Relaxed structures: P63/mmc Al5C3N(0001) on C2/m NiPS3(001)

6 cells of Al5C3N(0001) on 1 of NiPS3(001), with [1-100] along [100]; the film is strained by +0.8% and +0.8% in the plane and −0.2% along its normal. The learned potential PET-MAD placed the film on the substrate, for up to three pairs of terminations. DFT then relaxed up to 6 Å on each side of the interface, with the rest of the substrate held and the rest of the film rigid, and the same atoms of each slab alone.

The interface (60 Al, 36 C, 12 N, 16 Ni, 16 P and 48 S atoms), relaxed in r2SCAN+rVV10:
188
Lattice="5.8008 0 0 0 10.0412 0 0 0 57.6" pbc="T T F"
S 2.509 0.794 7.011
S 5.338 2.51 7.004
S 2.509 4.227 7.011
S 5.409 5.814 7.011
S 2.437 7.531 7.004
S 5.409 9.248 7.011
P 1.52 2.51 7.454
P 4.42 7.531 7.454
Ni 4.413 0.839 8.533
Ni 4.413 4.181 8.533
Ni 1.512 5.86 8.533
Ni 1.512 9.202 8.533
P 1.505 2.51 9.613
P 4.405 7.531 9.613
S 0.516 0.794 10.055
S 3.488 2.51 10.063
S 0.516 4.227 10.055
S 3.416 5.814 10.055
S 0.587 7.531 10.063
S 3.416 9.248 10.055
S 4.422 0.794 13.341
S 1.45 2.51 13.333
S 4.422 4.227 13.341
S 1.521 5.814 13.341
S 4.35 7.531 13.333
S 1.521 9.248 13.341
P 3.433 2.51 13.784
P 0.532 7.531 13.784
Ni 0.525 0.839 14.863
Ni 0.525 4.181 14.863
Ni 3.425 5.86 14.863
Ni 3.425 9.202 14.863
P 3.418 2.51 15.942
P 0.517 7.531 15.942
S 2.429 0.794 16.385
S 5.401 2.51 16.393
S 2.429 4.227 16.385
S 5.329 5.814 16.385
S 2.5 7.531 16.393
S 5.329 9.248 16.385
S 0.534 0.794 19.671
S 3.363 2.51 19.663
S 0.534 4.227 19.671
S 3.434 5.814 19.671
S 0.462 7.531 19.663
S 3.434 9.248 19.671
P 5.345 2.51 20.113
P 2.445 7.531 20.113
Ni 2.438 0.839 21.192
Ni 2.438 4.181 21.192
Ni 5.338 5.86 21.192
Ni 5.338 9.202 21.192
P 5.331 2.51 22.272
P 2.43 7.531 22.272
S 4.342 0.794 22.715
S 1.513 2.51 22.722
S 4.342 4.227 22.715
S 1.441 5.814 22.715
S 4.413 7.531 22.722
S 1.441 9.248 22.715
S 2.453 0.789 26.004
S 5.277 2.511 25.989
S 2.453 4.233 26.003
S 5.354 5.809 26.004
S 2.377 7.531 25.99
S 5.353 9.252 26.004
P 1.46 2.511 26.427
P 4.361 7.53 26.428
Ni 4.35 0.844 27.513
Ni 4.349 4.178 27.513
Ni 1.45 5.864 27.514
Ni 1.45 9.198 27.514
P 1.442 2.512 28.6
P 4.343 7.53 28.6
S 0.447 0.788 29.041
S 0.446 4.236 29.041
S 3.347 5.807 29.041
S 3.348 9.255 29.04
S 3.428 2.512 29.05
S 0.529 7.531 29.051
Al 0.468 0.836 31.774
Al 3.377 2.515 31.774
Al 0.468 4.194 31.774
Al 3.367 5.857 31.774
Al 0.476 7.535 31.774
Al 3.368 9.214 31.774
C 2.404 0.845 32.079
C 5.31 2.515 32.079
C 2.404 4.185 32.079
C 5.303 5.865 32.079
C 2.409 7.536 32.079
C 5.304 9.206 32.079
Al 2.406 0.844 34.014
Al 5.309 2.515 34.014
Al 2.405 4.187 34.014
Al 5.306 5.864 34.014
Al 2.409 7.536 34.014
Al 5.306 9.208 34.014
C 0.473 0.842 35.017
C 3.373 2.515 35.017
C 0.473 4.189 35.017
C 3.373 5.862 35.017
C 0.473 7.536 35.017
C 3.373 9.21 35.017
Al 4.339 0.842 36.003
Al 1.439 2.515 36.003
Al 4.339 4.189 36.003
Al 1.439 5.863 36.003
Al 4.339 7.536 36.003
Al 1.439 9.21 36.003
C 4.34 0.842 37.921
C 1.44 2.515 37.921
C 4.34 4.189 37.921
C 1.44 5.862 37.921
C 4.34 7.536 37.921
C 1.44 9.21 37.921
Al 0.472 0.842 38.208
Al 3.373 2.515 38.208
Al 0.472 4.189 38.208
Al 3.373 5.863 38.208
Al 0.472 7.536 38.208
Al 3.373 9.21 38.208
N 0.472 0.842 40.193
Al 4.341 0.843 40.193
Al 1.44 2.516 40.193
N 3.373 2.516 40.193
N 0.472 4.189 40.193
Al 4.341 4.19 40.193
Al 1.44 5.863 40.193
N 3.373 5.863 40.193
N 0.472 7.537 40.193
Al 4.341 7.537 40.193
Al 1.44 9.21 40.193
N 3.373 9.21 40.193
Al 0.474 0.842 42.176
Al 3.374 2.515 42.176
Al 0.474 4.189 42.176
Al 3.374 5.862 42.176
Al 0.474 7.536 42.176
Al 3.374 9.21 42.176
C 4.342 0.842 42.465
C 1.441 2.515 42.465
C 4.342 4.189 42.465
C 1.441 5.862 42.465
C 4.342 7.536 42.465
C 1.441 9.209 42.465
Al 4.34 0.843 44.382
Al 1.44 2.516 44.382
Al 4.34 4.19 44.382
Al 1.44 5.863 44.382
Al 4.34 7.537 44.382
Al 1.44 9.21 44.382
C 0.474 0.842 45.373
C 3.374 2.516 45.373
C 0.474 4.189 45.373
C 3.374 5.863 45.373
C 0.474 7.536 45.373
C 3.374 9.21 45.373
Al 2.407 0.842 46.36
Al 5.308 2.516 46.36
Al 2.407 4.189 46.36
Al 5.308 5.863 46.36
Al 2.407 7.536 46.36
Al 5.308 9.21 46.36
C 2.405 0.839 48.273
C 5.306 2.512 48.273
C 2.405 4.186 48.273
C 5.306 5.859 48.273
C 2.405 7.533 48.273
C 5.306 9.206 48.273
Al 0.473 0.839 48.589
Al 3.373 2.513 48.589
Al 0.473 4.186 48.589
Al 3.373 5.86 48.589
Al 0.473 7.533 48.589
Al 3.373 9.207 48.589
Al 2.409 0.839 50.472
Al 5.309 2.513 50.472
Al 2.409 4.186 50.472
Al 5.309 5.86 50.472
Al 2.409 7.533 50.472
Al 5.309 9.207 50.472
N 0.475 0.839 50.611
N 3.376 2.512 50.611
N 0.475 4.186 50.611
N 3.376 5.86 50.611
N 0.475 7.533 50.611
N 3.376 9.207 50.611

The strained slab of P63/mmc Al5C3N(0001) alone (60 Al, 36 C and 12 N atoms), relaxed in r2SCAN+rVV10:
108
Lattice="5.8008 0 0 0 10.0412 0 0 0 32" pbc="T T F"
Al 0.471 0.844 6.63
Al 3.372 2.517 6.63
Al 0.472 4.19 6.63
Al 3.373 5.864 6.63
Al 0.472 7.538 6.63
Al 3.372 9.211 6.63
C 2.404 0.843 6.847
C 5.305 2.517 6.847
C 2.405 4.191 6.847
C 5.306 5.864 6.847
C 2.405 7.538 6.847
C 5.305 9.211 6.847
Al 2.406 0.844 8.785
Al 5.306 2.517 8.785
Al 2.406 4.191 8.785
Al 5.307 5.864 8.785
Al 2.406 7.538 8.785
Al 5.306 9.211 8.785
C 0.472 0.844 9.784
C 3.373 2.517 9.784
C 0.472 4.191 9.784
C 3.373 5.864 9.784
C 0.472 7.538 9.784
C 3.373 9.212 9.784
Al 4.339 0.844 10.775
Al 1.439 2.518 10.775
Al 4.339 4.191 10.775
Al 1.439 5.865 10.775
Al 4.339 7.539 10.775
Al 1.439 9.212 10.775
C 4.34 0.845 12.691
C 1.44 2.518 12.691
C 4.34 4.192 12.691
C 1.44 5.866 12.691
C 4.34 7.539 12.691
C 1.44 9.213 12.691
Al 0.472 0.845 12.978
Al 3.373 2.519 12.978
Al 0.472 4.192 12.978
Al 3.373 5.866 12.978
Al 0.472 7.539 12.978
Al 3.373 9.213 12.978
N 0.472 0.845 14.963
Al 4.341 0.846 14.963
Al 1.44 2.519 14.963
N 3.373 2.519 14.963
N 0.472 4.192 14.963
Al 4.341 4.193 14.963
Al 1.44 5.866 14.963
N 3.373 5.866 14.963
N 0.472 7.54 14.963
Al 4.341 7.54 14.963
Al 1.44 9.213 14.963
N 3.373 9.213 14.963
Al 0.474 0.845 16.947
Al 3.374 2.519 16.947
Al 0.474 4.192 16.947
Al 3.374 5.866 16.947
Al 0.474 7.539 16.947
Al 3.374 9.213 16.947
C 4.342 0.845 17.235
C 1.441 2.518 17.235
C 4.342 4.192 17.235
C 1.441 5.865 17.235
C 4.342 7.539 17.235
C 1.441 9.212 17.235
Al 4.34 0.846 19.152
Al 1.44 2.519 19.152
Al 4.34 4.193 19.152
Al 1.44 5.866 19.152
Al 4.34 7.54 19.152
Al 1.44 9.213 19.152
C 0.474 0.845 20.143
C 3.374 2.519 20.143
C 0.474 4.192 20.143
C 3.374 5.866 20.143
C 0.474 7.539 20.143
C 3.374 9.213 20.143
Al 2.407 0.845 21.13
Al 5.308 2.519 21.13
Al 2.407 4.192 21.13
Al 5.308 5.866 21.13
Al 2.407 7.54 21.13
Al 5.308 9.213 21.13
C 2.405 0.842 23.043
C 5.306 2.515 23.043
C 2.405 4.189 23.043
C 5.306 5.862 23.043
C 2.405 7.536 23.043
C 5.306 9.209 23.043
Al 0.473 0.842 23.359
Al 3.373 2.516 23.359
Al 0.473 4.189 23.359
Al 3.373 5.863 23.359
Al 0.473 7.536 23.359
Al 3.373 9.21 23.359
Al 2.409 0.842 25.242
Al 5.309 2.516 25.242
Al 2.409 4.189 25.242
Al 5.309 5.863 25.242
Al 2.409 7.536 25.242
Al 5.309 9.21 25.242
N 0.475 0.842 25.381
N 3.376 2.515 25.381
N 0.475 4.189 25.381
N 3.376 5.863 25.381
N 0.475 7.536 25.381
N 3.376 9.21 25.381

The interface (60 Al, 36 C, 12 N, 16 Ni, 16 P and 48 S atoms), relaxed in r2SCAN+rVV10:
188
Lattice="5.8008 0 0 0 10.0412 0 0 0 57.6" pbc="T T F"
S 2.509 0.794 6.974
S 5.338 2.51 6.966
S 2.509 4.227 6.974
S 5.409 5.814 6.974
S 2.437 7.531 6.966
S 5.409 9.248 6.974
P 1.52 2.51 7.416
P 4.42 7.531 7.416
Ni 4.413 0.839 8.496
Ni 4.413 4.181 8.496
Ni 1.512 5.86 8.496
Ni 1.512 9.202 8.496
P 1.505 2.51 9.575
P 4.405 7.531 9.575
S 0.516 0.794 10.018
S 3.488 2.51 10.026
S 0.516 4.227 10.018
S 3.416 5.814 10.018
S 0.587 7.531 10.026
S 3.416 9.248 10.018
S 4.422 0.794 13.303
S 1.45 2.51 13.296
S 4.422 4.227 13.303
S 1.521 5.814 13.303
S 4.35 7.531 13.296
S 1.521 9.248 13.303
P 3.433 2.51 13.746
P 0.532 7.531 13.746
Ni 0.525 0.839 14.825
Ni 0.525 4.181 14.825
Ni 3.425 5.86 14.825
Ni 3.425 9.202 14.825
P 3.418 2.51 15.905
P 0.517 7.531 15.905
S 2.429 0.794 16.347
S 2.429 4.227 16.347
S 5.329 5.814 16.347
S 5.329 9.248 16.347
S 5.401 2.51 16.355
S 2.5 7.531 16.355
S 0.534 0.794 19.633
S 3.363 2.51 19.625
S 0.534 4.227 19.633
S 3.434 5.814 19.633
S 0.462 7.531 19.625
S 3.434 9.248 19.633
P 5.345 2.51 20.076
P 2.445 7.531 20.076
Ni 2.438 0.839 21.155
Ni 2.438 4.181 21.155
Ni 5.338 5.86 21.155
Ni 5.338 9.202 21.155
P 5.331 2.51 22.234
P 2.43 7.531 22.234
S 4.342 0.794 22.677
S 1.513 2.51 22.685
S 4.342 4.227 22.677
S 1.441 5.814 22.677
S 4.413 7.531 22.685
S 1.441 9.248 22.677
S 5.272 2.512 25.947
S 2.371 7.531 25.948
S 2.446 0.793 25.955
S 2.445 4.23 25.954
S 5.346 5.812 25.954
S 5.346 9.25 25.956
P 1.456 2.511 26.407
P 4.356 7.531 26.407
Ni 4.349 0.841 27.469
Ni 4.347 4.181 27.469
Ni 1.447 5.861 27.469
Ni 1.448 9.202 27.469
P 1.444 2.513 28.576
P 4.344 7.531 28.576
S 0.448 0.786 28.99
S 3.435 2.511 28.998
S 0.445 4.238 28.99
S 3.346 5.806 28.99
S 0.535 7.532 28.998
S 3.348 9.258 28.99
N 4.334 0.843 31.894
N 1.434 2.516 31.865
N 4.335 4.19 31.894
N 1.434 5.863 31.895
N 4.335 7.537 31.865
N 1.434 9.21 31.895
Al 0.463 0.837 31.991
Al 3.374 2.516 31.99
Al 0.464 4.195 31.99
Al 3.364 5.858 31.991
Al 0.473 7.537 31.99
Al 3.364 9.216 31.99
Al 4.334 0.843 33.888
Al 1.434 2.517 33.885
Al 4.334 4.19 33.888
Al 1.433 5.864 33.888
Al 4.334 7.537 33.885
Al 1.434 9.211 33.888
C 0.467 0.845 34.201
C 3.365 2.517 34.201
C 0.468 4.188 34.201
C 3.368 5.866 34.201
C 0.464 7.537 34.201
C 3.368 9.209 34.201
Al 0.467 0.845 36.113
Al 3.366 2.517 36.113
Al 0.467 4.19 36.113
Al 3.368 5.866 36.113
Al 0.465 7.538 36.113
Al 3.368 9.21 36.113
C 4.333 0.844 37.109
C 1.433 2.517 37.109
C 4.333 4.191 37.109
C 1.433 5.864 37.109
C 4.333 7.538 37.109
C 1.433 9.211 37.109
Al 2.4 0.844 38.099
Al 5.3 2.517 38.099
Al 2.4 4.191 38.099
Al 5.3 5.864 38.099
Al 2.4 7.538 38.099
Al 5.3 9.211 38.099
C 2.4 0.845 40.016
C 5.301 2.518 40.016
C 2.4 4.192 40.016
C 5.301 5.865 40.016
C 2.4 7.539 40.016
C 5.301 9.212 40.016
Al 4.334 0.845 40.304
Al 1.434 2.518 40.304
Al 4.334 4.192 40.304
Al 1.434 5.866 40.304
Al 4.334 7.539 40.304
Al 1.434 9.213 40.304
Al 2.401 0.844 42.289
N 4.333 0.844 42.289
N 1.433 2.518 42.289
Al 5.301 2.517 42.289
Al 2.401 4.191 42.289
N 4.333 4.191 42.289
N 1.433 5.865 42.289
Al 5.301 5.864 42.289
Al 2.401 7.538 42.289
N 4.333 7.538 42.289
N 1.433 9.212 42.289
Al 5.301 9.211 42.289
Al 4.335 0.844 44.274
Al 1.435 2.518 44.274
Al 4.335 4.191 44.274
Al 1.435 5.865 44.274
Al 4.335 7.539 44.274
Al 1.435 9.212 44.274
C 2.401 0.844 44.562
C 5.302 2.518 44.562
C 2.401 4.191 44.562
C 5.302 5.865 44.562
C 2.401 7.538 44.562
C 5.302 9.212 44.562
Al 2.401 0.84 46.475
Al 5.301 2.514 46.475
Al 2.401 4.187 46.475
Al 5.301 5.861 46.475
Al 2.401 7.534 46.475
Al 5.301 9.208 46.475
C 4.335 0.841 47.458
C 1.434 2.515 47.458
C 4.335 4.188 47.458
C 1.434 5.862 47.458
C 4.335 7.535 47.458
C 1.434 9.209 47.458
Al 0.47 0.841 48.461
Al 3.37 2.515 48.461
Al 0.47 4.188 48.461
Al 3.37 5.862 48.461
Al 0.47 7.535 48.461
Al 3.37 9.209 48.461
C 0.464 0.841 50.403
C 3.365 2.515 50.403
C 0.464 4.188 50.403
C 3.365 5.862 50.403
C 0.464 7.535 50.403
C 3.365 9.209 50.403
Al 4.332 0.841 50.634
Al 1.432 2.515 50.634
Al 4.332 4.188 50.634
Al 1.432 5.862 50.634
Al 4.332 7.535 50.634
Al 1.432 9.209 50.634

The strained slab of P63/mmc Al5C3N(0001) alone (60 Al, 36 C and 12 N atoms), relaxed in r2SCAN+rVV10:
108
Lattice="5.8008 0 0 0 10.0412 0 0 0 32" pbc="T T F"
N 4.332 0.845 6.625
N 1.432 2.518 6.625
N 4.332 4.193 6.625
N 1.431 5.866 6.625
N 4.332 7.539 6.625
N 1.432 9.213 6.625
Al 0.464 0.845 6.762
Al 3.365 2.519 6.762
Al 0.465 4.192 6.762
Al 3.365 5.866 6.762
Al 0.465 7.54 6.762
Al 3.365 9.213 6.762
Al 4.332 0.846 8.64
Al 1.432 2.519 8.64
Al 4.332 4.193 8.64
Al 1.432 5.866 8.64
Al 4.332 7.54 8.64
Al 1.432 9.213 8.64
C 0.464 0.846 8.948
C 3.365 2.519 8.948
C 0.464 4.193 8.948
C 3.365 5.866 8.948
C 0.464 7.54 8.948
C 3.365 9.213 8.948
Al 0.465 0.847 10.861
Al 3.365 2.52 10.861
Al 0.465 4.194 10.861
Al 3.365 5.867 10.861
Al 0.465 7.541 10.861
Al 3.365 9.214 10.861
C 4.331 0.847 11.854
C 1.431 2.521 11.854
C 4.331 4.194 11.854
C 1.431 5.868 11.854
C 4.331 7.541 11.854
C 1.431 9.215 11.854
Al 2.398 0.847 12.845
Al 5.298 2.521 12.845
Al 2.398 4.194 12.845
Al 5.298 5.868 12.845
Al 2.398 7.541 12.845
Al 5.298 9.215 12.845
C 2.398 0.848 14.762
C 5.299 2.522 14.762
C 2.398 4.195 14.762
C 5.299 5.869 14.762
C 2.398 7.542 14.762
C 5.299 9.216 14.762
Al 4.332 0.848 15.05
Al 1.432 2.522 15.05
Al 4.332 4.195 15.05
Al 1.432 5.869 15.05
Al 4.332 7.542 15.05
Al 1.432 9.216 15.05
Al 2.399 0.847 17.035
N 4.331 0.847 17.035
N 1.431 2.521 17.035
Al 5.299 2.521 17.035
Al 2.399 4.194 17.035
N 4.331 4.194 17.035
N 1.431 5.868 17.035
Al 5.299 5.868 17.035
Al 2.399 7.541 17.035
N 4.331 7.542 17.035
N 1.431 9.215 17.035
Al 5.299 9.215 17.035
Al 4.333 0.848 19.02
Al 1.433 2.521 19.02
Al 4.333 4.195 19.02
Al 1.433 5.868 19.02
Al 4.333 7.542 19.02
Al 1.433 9.215 19.02
C 2.4 0.848 19.307
C 5.3 2.521 19.307
C 2.4 4.195 19.307
C 5.3 5.868 19.307
C 2.4 7.542 19.307
C 5.3 9.215 19.307
Al 2.399 0.843 21.221
Al 5.299 2.517 21.221
Al 2.399 4.19 21.221
Al 5.299 5.864 21.221
Al 2.399 7.537 21.221
Al 5.299 9.211 21.221
C 4.333 0.845 22.204
C 1.432 2.518 22.204
C 4.333 4.192 22.204
C 1.432 5.865 22.204
C 4.333 7.539 22.204
C 1.432 9.212 22.204
Al 0.468 0.844 23.206
Al 3.368 2.518 23.206
Al 0.468 4.191 23.206
Al 3.368 5.865 23.206
Al 0.468 7.539 23.206
Al 3.368 9.212 23.206
C 0.462 0.844 25.149
C 3.363 2.518 25.149
C 0.462 4.191 25.149
C 3.363 5.865 25.149
C 0.462 7.539 25.149
C 3.363 9.212 25.149
Al 4.33 0.845 25.38
Al 1.43 2.518 25.38
Al 4.33 4.192 25.38
Al 1.43 5.865 25.38
Al 4.33 7.539 25.38
Al 1.43 9.212 25.38
